Relaxed crystal structures

Cd8Se7S (F-43m), relaxed in HSE06:
{"group": "F-43m", "cell": {"a": 12.217}, "sites": [["Cd", "16e", 0.1253, 0.1253, 0.1253], ["Cd", "16e", 0.6218, 0.6218, 0.6218], ["Se", "4a", 0, 0, 0], ["Se", "24g", 0.5008, 0.25, 0.25], ["S", "4b", 0.5, 0.5, 0.5]]}

Cd8Te7S (F-43m), relaxed in HSE06:
{"group": "F-43m", "cell": {"a": 12.946}, "sites": [["Cd", "16e", 0.1257, 0.1257, 0.1257], ["Cd", "16e", 0.6169, 0.6169, 0.6169], ["Te", "4a", 0, 0, 0], ["Te", "24g", 0.5018, 0.25, 0.25], ["S", "4b", 0.5, 0.5, 0.5]]}

Hg8Se7S (F-43m), relaxed in HSE06:
{"group": "F-43m", "cell": {"a": 12.293}, "sites": [["Hg", "16e", 0.1253, 0.1253, 0.1253], ["Hg", "16e", 0.6218, 0.6218, 0.6218], ["Se", "4a", 0, 0, 0], ["Se", "24g", 0.5007, 0.25, 0.25], ["S", "4b", 0.5, 0.5, 0.5]]}

Zn8Te7S (F-43m), relaxed in HSE06:
{"group": "F-43m", "cell": {"a": 12.116}, "sites": [["Zn", "16e", 0.1256, 0.1256, 0.1256], ["Zn", "16e", 0.6167, 0.6167, 0.6167], ["Te", "4a", 0, 0, 0], ["Te", "24g", 0.501, 0.25, 0.25], ["S", "4b", 0.5, 0.5, 0.5]]}
